Relaxed structures: Fm-3m Be2C(111) on F-43m GaAs(111)B

7 cells of Be2C(111) on 4 of GaAs(111)B, with [3-1-2] along [10-1]; the film is strained by −1.3% and −1.3% in the plane and +0.4% along its normal. The learned potential PET-MAD placed the film on the substrate, for up to three pairs of terminations. DFT then relaxed up to 6 Å on each side of the interface, with the rest of the substrate held and the rest of the film rigid, and the same atoms of each slab alone.

The interface (28 As, 112 Be, 56 C and 28 Ga atoms), relaxed in r2SCAN+rVV10:
224
Lattice="7.9899 0 0 -3.9949 6.9194 0 0 0 56" pbc="T T F"
Ga 3.992 2.481 7.384
Ga -2.154 5.673 7.385
Ga 2.153 5.671 7.38
As -0.003 0.291 7.468
As -1.746 3.308 7.467
As 1.741 3.31 7.465
As 0 6.915 7.528
Ga 0.002 0.004 9.949
Ga -1.991 3.454 9.949
Ga 1.993 3.455 9.946
Ga 0.003 6.918 10.024
As 1.993 1.155 10.814
As 6.001 1.155 10.815
As 0.002 4.604 10.814
As 3.996 4.611 10.803
Ga 1.998 1.153 13.251
Ga 5.992 1.153 13.251
Ga 0 4.613 13.251
Ga 3.995 4.613 13.251
As 0 2.307 14.066
As 3.995 2.307 14.066
As -1.998 5.766 14.066
As 1.998 5.766 14.066
Ga 0 2.307 16.512
Ga 3.995 2.307 16.512
Ga -1.998 5.766 16.512
Ga 1.998 5.766 16.512
As 0 0 17.328
As 3.995 0 17.328
As -1.997 3.46 17.328
As 1.997 3.46 17.328
Ga 0 0 19.774
Ga 3.995 0 19.774
Ga -1.997 3.46 19.774
Ga 1.997 3.46 19.774
As 1.998 1.153 20.59
As 5.992 1.153 20.59
As 0 4.613 20.59
As 3.995 4.613 20.59
Ga 1.998 1.153 23.036
Ga 5.992 1.153 23.036
Ga 0 4.613 23.036
Ga 3.995 4.613 23.036
As 0 2.307 23.545
As 3.995 2.31 23.933
As -2.002 5.767 23.933
As 1.998 5.764 23.932
Ga 0.011 2.302 25.849
Ga 3.988 2.206 26.435
Ga -1.913 5.822 26.435
Ga 1.879 5.838 26.432
As -0.023 0.14 27.114
As -1.872 3.397 27.096
As 1.876 3.399 27.113
As 3.976 0.012 27.473
Ga -0.007 2.314 28.448
Be 3.99 0.004 29.89
Be 6.778 0.9 30.145
Be 1.821 1.967 30.147
Be 4.563 2.976 30.126
Be -0.618 4.061 30.148
Be 2.286 4.941 30.125
Be -2.863 5.93 30.125
C -0.003 2.31 30.499
C 2.271 0.338 30.654
C 5.142 1.326 30.651
C 2.87 3.294 30.671
C -2.292 4.306 30.671
C 0.567 5.266 30.651
C 3.408 6.248 30.671
Be 0.57 0.636 31.239
Be 6.251 2.649 31.238
Be 1.159 3.643 31.238
Be 3.465 1.606 31.265
Be 3.992 4.616 31.274
Be -1.128 5.665 31.265
Be 1.648 6.578 31.264
Be 2.279 0.343 32.546
Be 5.143 1.315 32.546
Be 2.864 3.286 32.544
Be -2.282 4.303 32.543
Be 0.558 5.269 32.546
Be 3.404 6.258 32.543
Be -0.003 2.309 32.609
C 0.56 0.675 33.154
C 3.429 1.648 33.177
C 6.289 2.639 33.154
C 1.131 3.615 33.154
C 3.992 4.616 33.181
C -1.146 5.612 33.177
C 1.703 6.588 33.177
Be 3.992 0.003 33.796
Be 6.839 0.981 33.791
Be 1.721 1.979 33.792
Be 4.564 2.97 33.786
Be -0.579 3.968 33.792
Be 2.281 4.943 33.786
Be -2.859 5.934 33.786
Be 0.568 0.662 35.048
Be 3.421 1.65 35.048
Be 6.275 2.639 35.048
Be 1.138 3.627 35.048
Be 3.992 4.616 35.048
Be -1.145 5.604 35.048
Be 1.709 6.593 35.048
C 3.992 0.003 35.671
C 6.845 0.991 35.671
C 1.709 1.98 35.671
C 4.562 2.968 35.671
C -0.574 3.957 35.671
C 2.28 4.945 35.671
C -2.857 5.934 35.671
Be 2.279 0.332 36.295
Be 5.133 1.32 36.295
Be -0.003 2.309 36.295
Be 2.85 3.297 36.295
Be -2.286 4.286 36.295
Be 0.567 5.274 36.295
Be 3.421 6.263 36.295
Be 3.992 0.003 37.556
Be 6.845 0.991 37.556
Be 1.709 1.98 37.556
Be 4.563 2.968 37.556
Be -0.574 3.957 37.556
Be 2.28 4.945 37.556
Be -2.857 5.934 37.556
C 2.28 0.332 38.179
C 5.133 1.321 38.179
C -0.003 2.309 38.179
C 2.85 3.298 38.179
C -2.286 4.286 38.179
C 0.568 5.275 38.179
C 3.421 6.263 38.179
Be 0.567 0.661 38.802
Be 3.421 1.65 38.802
Be 6.274 2.638 38.802
Be 1.138 3.627 38.802
Be 3.992 4.615 38.802
Be -1.145 5.604 38.802
Be 1.709 6.592 38.802
Be 2.28 0.332 40.063
Be 5.133 1.321 40.063
Be -0.003 2.309 40.063
Be 2.851 3.298 40.063
Be -2.286 4.286 40.063
Be 0.568 5.275 40.063
Be 3.421 6.263 40.063
C 0.568 0.662 40.686
C 3.421 1.65 40.686
C 6.274 2.639 40.686
C 1.138 3.627 40.686
C 3.992 4.616 40.686
C -1.145 5.604 40.686
C 1.709 6.593 40.686
Be 3.992 0.002 41.31
Be 6.845 0.991 41.31
Be 1.709 1.979 41.31
Be 4.562 2.968 41.31
Be -0.574 3.956 41.31
Be 2.279 4.945 41.31
Be -2.857 5.933 41.31
Be 0.568 0.662 42.571
Be 3.421 1.65 42.571
Be 6.275 2.639 42.571
Be 1.138 3.627 42.571
Be 3.992 4.616 42.571
Be -1.145 5.604 42.571
Be 1.709 6.593 42.571
C 3.992 0.003 43.194
C 6.845 0.991 43.194
C 1.709 1.98 43.194
C 4.562 2.968 43.194
C -0.574 3.957 43.194
C 2.28 4.945 43.194
C -2.857 5.934 43.194
Be 2.279 0.332 43.817
Be 5.133 1.32 43.817
Be -0.003 2.309 43.817
Be 2.85 3.297 43.817
Be -2.286 4.286 43.817
Be 0.567 5.274 43.817
Be 3.421 6.263 43.817
Be 3.991 0.003 45.067
Be 6.845 0.991 45.067
Be 1.708 1.98 45.067
Be 4.562 2.968 45.067
Be -0.574 3.957 45.067
Be 2.279 4.945 45.067
Be -2.857 5.934 45.067
C 2.279 0.332 45.674
C 5.132 1.32 45.674
C -0.004 2.309 45.674
C 2.849 3.297 45.674
C -2.287 4.286 45.674
C 0.567 5.274 45.674
C 3.42 6.263 45.674
Be 0.566 0.662 46.311
Be 3.42 1.651 46.311
Be 6.273 2.639 46.311
Be 1.137 3.628 46.311
Be 3.991 4.616 46.311
Be -1.146 5.605 46.311
Be 1.708 6.593 46.311
Be 2.278 0.332 47.572
Be 5.131 1.321 47.572
Be -0.005 2.309 47.572
Be 2.849 3.298 47.572
Be -2.288 4.286 47.572
Be 0.566 5.275 47.572
Be 3.419 6.263 47.572
C 0.566 0.662 48.192
C 3.419 1.65 48.192
C 6.273 2.639 48.192
C 1.137 3.627 48.192
C 3.99 4.616 48.192
C -1.146 5.604 48.192
C 1.707 6.593 48.192
Be 3.988 0.001 48.676
Be 6.841 0.99 48.676
Be 1.705 1.978 48.676
Be 4.558 2.967 48.676
Be -0.578 3.955 48.676
Be 2.276 4.944 48.676
Be -2.861 5.932 48.676

The strained slab of Fm-3m Be2C(111) alone (112 Be and 56 C atoms), relaxed in r2SCAN+rVV10:
168
Lattice="7.9899 0 0 -3.9949 6.9194 0 0 0 32" pbc="T T F"
Be 3.996 0.002 6.72
Be 6.849 0.99 6.72
Be 1.713 1.979 6.72
Be 4.566 2.967 6.72
Be -0.57 3.956 6.72
Be 2.284 4.944 6.72
Be -2.853 5.933 6.72
C 2.284 0.332 7.203
C 5.137 1.32 7.203
C 0.001 2.309 7.203
C 2.854 3.297 7.203
C -2.282 4.285 7.203
C 0.571 5.274 7.203
C 3.425 6.262 7.203
Be 0.571 0.661 7.83
Be 3.425 1.649 7.83
Be 6.278 2.638 7.83
Be 1.142 3.626 7.83
Be 3.996 4.615 7.83
Be -1.141 5.603 7.83
Be 1.713 6.592 7.83
Be 2.284 0.331 9.122
Be 5.137 1.32 9.122
Be 0.001 2.308 9.122
Be 2.854 3.297 9.122
Be -2.282 4.285 9.122
Be 0.572 5.274 9.122
Be 3.425 6.262 9.122
C 0.571 0.661 9.736
C 3.425 1.649 9.736
C 6.278 2.638 9.736
C 1.142 3.626 9.736
C 3.996 4.615 9.736
C -1.141 5.603 9.736
C 1.713 6.592 9.736
Be 3.995 0.002 10.359
Be 6.849 0.99 10.359
Be 1.713 1.979 10.359
Be 4.566 2.967 10.359
Be -0.57 3.955 10.359
Be 2.283 4.944 10.359
Be -2.853 5.933 10.359
Be 0.571 0.66 11.616
Be 3.425 1.649 11.616
Be 6.278 2.637 11.616
Be 1.142 3.626 11.616
Be 3.996 4.614 11.616
Be -1.141 5.603 11.616
Be 1.713 6.591 11.616
C 3.995 0.001 12.239
C 6.849 0.99 12.239
C 1.713 1.978 12.239
C 4.566 2.967 12.239
C -0.57 3.955 12.239
C 2.283 4.944 12.239
C -2.853 5.932 12.239
Be 2.283 0.331 12.862
Be 5.137 1.319 12.862
Be 0 2.308 12.862
Be 2.854 3.296 12.862
Be -2.283 4.285 12.862
Be 0.571 5.273 12.862
Be 3.425 6.262 12.862
Be 3.996 0.001 14.123
Be 6.849 0.99 14.123
Be 1.713 1.978 14.123
Be 4.566 2.967 14.123
Be -0.57 3.955 14.123
Be 2.284 4.944 14.123
Be -2.853 5.932 14.123
C 2.283 0.331 14.746
C 5.137 1.319 14.746
C 0.001 2.308 14.746
C 2.854 3.296 14.746
C -2.282 4.285 14.746
C 0.571 5.273 14.746
C 3.425 6.262 14.746
Be 0.571 0.66 15.37
Be 3.425 1.649 15.37
Be 6.278 2.637 15.37
Be 1.142 3.626 15.37
Be 3.995 4.614 15.37
Be -1.141 5.603 15.37
Be 1.712 6.591 15.37
Be 2.284 0.331 16.631
Be 5.137 1.319 16.631
Be 0.001 2.308 16.631
Be 2.854 3.296 16.631
Be -2.282 4.285 16.631
Be 0.571 5.273 16.631
Be 3.425 6.262 16.631
C 0.571 0.66 17.254
C 3.425 1.649 17.254
C 6.278 2.637 17.254
C 1.142 3.626 17.254
C 3.995 4.614 17.254
C -1.141 5.603 17.254
C 1.713 6.591 17.254
Be 3.995 0.001 17.877
Be 6.849 0.99 17.877
Be 1.712 1.978 17.877
Be 4.566 2.967 17.877
Be -0.571 3.955 17.877
Be 2.283 4.944 17.877
Be -2.853 5.932 17.877
Be 0.571 0.66 19.138
Be 3.425 1.649 19.138
Be 6.278 2.637 19.138
Be 1.142 3.626 19.138
Be 3.996 4.614 19.138
Be -1.141 5.603 19.138
Be 1.713 6.591 19.138
C 3.995 0.001 19.761
C 6.849 0.99 19.761
C 1.713 1.978 19.761
C 4.566 2.967 19.761
C -0.57 3.955 19.761
C 2.283 4.944 19.761
C -2.853 5.932 19.761
Be 2.283 0.331 20.385
Be 5.137 1.319 20.385
Be 0 2.308 20.385
Be 2.854 3.296 20.385
Be -2.283 4.285 20.385
Be 0.571 5.273 20.385
Be 3.425 6.262 20.385
Be 3.995 0.002 21.635
Be 6.848 0.99 21.635
Be 1.712 1.979 21.635
Be 4.566 2.967 21.635
Be -0.571 3.955 21.635
Be 2.283 4.944 21.635
Be -2.854 5.932 21.635
C 2.282 0.331 22.241
C 5.136 1.319 22.241
C 0 2.308 22.241
C 2.853 3.296 22.241
C -2.283 4.285 22.241
C 0.57 5.273 22.241
C 3.424 6.262 22.241
Be 0.57 0.661 22.878
Be 3.424 1.649 22.878
Be 6.277 2.638 22.878
Be 1.141 3.626 22.878
Be 3.994 4.615 22.878
Be -1.142 5.603 22.878
Be 1.711 6.592 22.878
Be 2.281 0.331 24.139
Be 5.135 1.319 24.139
Be -0.001 2.308 24.139
Be 2.852 3.296 24.139
Be -2.284 4.285 24.139
Be 0.569 5.273 24.139
Be 3.423 6.262 24.139
C 0.57 0.66 24.759
C 3.423 1.649 24.759
C 6.277 2.638 24.759
C 1.14 3.626 24.759
C 3.994 4.615 24.759
C -1.143 5.603 24.759
C 1.711 6.591 24.759
Be 3.991 0 25.243
Be 6.845 0.988 25.243
Be 1.709 1.977 25.243
Be 4.562 2.965 25.243
Be -0.574 3.954 25.243
Be 2.279 4.942 25.243
Be -2.857 5.931 25.243

The interface (28 As, 112 Be, 56 C and 28 Ga atoms), relaxed in r2SCAN+rVV10:
224
Lattice="7.9899 0 0 -3.9949 6.9194 0 0 0 57.6" pbc="T T F"
As -2.003 5.761 7.08
Ga -2.003 3.704 8.638
Ga -3.782 6.794 8.646
Ga -0.223 6.79 8.648
As 5.984 1.148 9.166
Ga 1.994 3.463 9.521
As 1.994 1.129 9.786
As -0.03 4.619 9.786
As 4.017 4.624 9.789
Ga 5.992 1.155 11.883
Ga 1.997 1.166 12.207
Ga 0.011 4.606 12.207
Ga 3.985 4.607 12.211
As 0 2.307 12.942
As 3.995 2.307 12.942
As -1.998 5.766 12.942
As 1.998 5.766 12.942
Ga 0 2.307 15.388
Ga 3.995 2.307 15.388
Ga -1.998 5.766 15.388
Ga 1.998 5.766 15.388
As 0 0 16.204
As 3.995 0 16.204
As -1.997 3.46 16.204
As 1.997 3.46 16.204
Ga 0 0 18.65
Ga 3.995 0 18.65
Ga -1.997 3.46 18.65
Ga 1.997 3.46 18.65
As 1.998 1.153 19.466
As 5.992 1.153 19.466
As 0 4.613 19.466
As 3.995 4.613 19.466
Ga 1.998 1.153 21.912
Ga 5.992 1.153 21.912
Ga 0 4.613 21.912
Ga 3.995 4.613 21.912
As 0 2.307 22.727
As 3.995 2.307 22.727
As -1.998 5.766 22.727
As 1.998 5.766 22.727
Ga -0.032 2.255 25.181
Ga 3.994 2.299 25.163
Ga 2.042 5.745 25.179
Ga -2.011 5.797 25.181
As 1.962 3.42 25.963
As -2.004 3.486 25.964
As 0.042 6.896 25.957
As 3.995 6.901 26.077
Ga 4.1 0.371 28.34
Ga 2.333 3.131 28.333
Ga 5.616 3.321 28.348
Ga 4.003 6.883 28.553
As 2.079 1.015 29.457
As 6.063 1.242 29.459
As 3.869 4.565 29.467
Be 2.818 0.927 31.82
Be 5.733 1.854 31.814
Be 3.474 3.906 31.821
Be 0.579 2.88 32.024
Be -1.693 4.878 32.024
Be 1.171 5.845 32.024
Be 4.012 6.839 32.07
C 4.022 2.231 32.482
C -1.115 3.223 32.512
C 1.738 4.202 32.515
C -0.54 6.186 32.512
C 6.311 0.222 32.57
C 1.141 1.25 32.575
C 4.616 5.215 32.573
Be 4.587 0.611 33.08
Be -0.577 1.578 33.138
Be 2.343 2.565 33.084
Be 5.159 3.529 33.083
Be 0.034 4.54 33.122
Be 2.902 5.492 33.142
Be -2.225 6.551 33.139
Be 6.291 0.234 34.411
Be 1.155 1.248 34.412
Be 4.016 2.223 34.383
Be -1.13 3.217 34.406
Be 1.739 4.189 34.407
Be 4.604 5.187 34.412
Be -0.54 6.188 34.406
C 0.028 4.533 35.048
C 4.591 0.581 35.054
C -0.55 1.57 35.063
C 2.314 2.557 35.054
C 5.165 3.541 35.053
C 2.883 5.513 35.064
C -2.248 6.514 35.063
Be 2.893 0.916 35.663
Be 5.74 1.899 35.663
Be 0.605 2.888 35.662
Be 3.464 3.872 35.663
Be -1.673 4.868 35.662
Be 1.178 5.851 35.663
Be 4.031 6.841 35.662
Be 4.595 0.576 36.927
Be -0.542 1.564 36.927
Be 2.312 2.553 36.927
Be 5.165 3.541 36.927
Be 0.029 4.53 36.927
Be 2.883 5.518 36.927
Be -2.254 6.507 36.927
C 2.882 0.905 37.55
C 5.736 1.894 37.55
C 0.6 2.882 37.55
C 3.453 3.871 37.55
C -1.683 4.859 37.55
C 1.17 5.848 37.55
C 4.024 6.836 37.55
Be 6.306 0.246 38.174
Be 1.17 1.234 38.174
Be 4.024 2.223 38.174
Be -1.113 3.212 38.174
Be 1.741 4.2 38.174
Be 4.594 5.189 38.174
Be -0.542 6.177 38.174
Be 2.883 0.905 39.434
Be 5.736 1.894 39.434
Be 0.6 2.882 39.434
Be 3.453 3.871 39.434
Be -1.683 4.859 39.434
Be 1.17 5.848 39.434
Be 4.024 6.836 39.434
C 6.307 0.246 40.058
C 1.17 1.235 40.058
C 4.024 2.223 40.058
C -1.113 3.212 40.058
C 1.741 4.2 40.058
C 4.595 5.189 40.058
C -0.542 6.177 40.058
Be 4.594 0.576 40.681
Be -0.542 1.564 40.681
Be 2.311 2.553 40.681
Be 5.165 3.541 40.681
Be 0.029 4.529 40.681
Be 2.882 5.518 40.681
Be -2.254 6.507 40.681
Be 6.307 0.246 41.942
Be 1.17 1.235 41.942
Be 4.024 2.223 41.942
Be -1.112 3.212 41.942
Be 1.741 4.2 41.942
Be 4.595 5.189 41.942
Be -0.542 6.177 41.942
C 4.595 0.576 42.565
C -0.542 1.564 42.565
C 2.312 2.553 42.565
C 5.165 3.541 42.565
C 0.029 4.53 42.565
C 2.882 5.518 42.565
C -2.254 6.507 42.565
Be 2.882 0.905 43.189
Be 5.736 1.894 43.189
Be 0.599 2.882 43.189
Be 3.453 3.871 43.189
Be -1.683 4.859 43.189
Be 1.17 5.848 43.189
Be 4.023 6.836 43.189
Be 4.595 0.576 44.45
Be -0.542 1.564 44.45
Be 2.312 2.553 44.45
Be 5.165 3.541 44.45
Be 0.029 4.53 44.45
Be 2.883 5.518 44.45
Be -2.254 6.507 44.45
C 2.882 0.905 45.073
C 5.736 1.894 45.073
C 0.6 2.882 45.073
C 3.453 3.871 45.073
C -1.683 4.859 45.073
C 1.17 5.848 45.073
C 4.024 6.836 45.073
Be 6.306 0.246 45.696
Be 1.17 1.234 45.696
Be 4.024 2.223 45.696
Be -1.113 3.212 45.696
Be 1.741 4.2 45.696
Be 4.594 5.189 45.696
Be -0.542 6.177 45.696
Be 2.882 0.905 46.946
Be 5.735 1.894 46.946
Be 0.599 2.882 46.946
Be 3.453 3.871 46.946
Be -1.684 4.859 46.946
Be 1.17 5.848 46.946
Be 4.023 6.836 46.946
C 6.306 0.246 47.553
C 1.169 1.235 47.553
C 4.023 2.223 47.553
C -1.113 3.212 47.553
C 1.74 4.2 47.553
C 4.593 5.189 47.553
C -0.543 6.177 47.553
Be 4.593 0.576 48.19
Be -0.543 1.565 48.19
Be 2.31 2.553 48.19
Be 5.164 3.542 48.19
Be 0.028 4.53 48.19
Be 2.881 5.519 48.19
Be -2.255 6.507 48.19
Be 6.305 0.246 49.451
Be 1.168 1.235 49.451
Be 4.022 2.223 49.451
Be -1.114 3.212 49.451
Be 1.739 4.2 49.451
Be 4.593 5.189 49.451
Be -0.544 6.177 49.451
C 4.593 0.576 50.071
C -0.544 1.565 50.071
C 2.31 2.553 50.071
C 5.164 3.542 50.071
C 0.027 4.53 50.071
C 2.881 5.519 50.071
C -2.256 6.507 50.071
Be 2.878 0.904 50.555
Be 5.732 1.892 50.555
Be 0.596 2.881 50.555
Be 3.449 3.869 50.555
Be -1.687 4.858 50.555
Be 1.166 5.846 50.555
Be 4.02 6.835 50.555
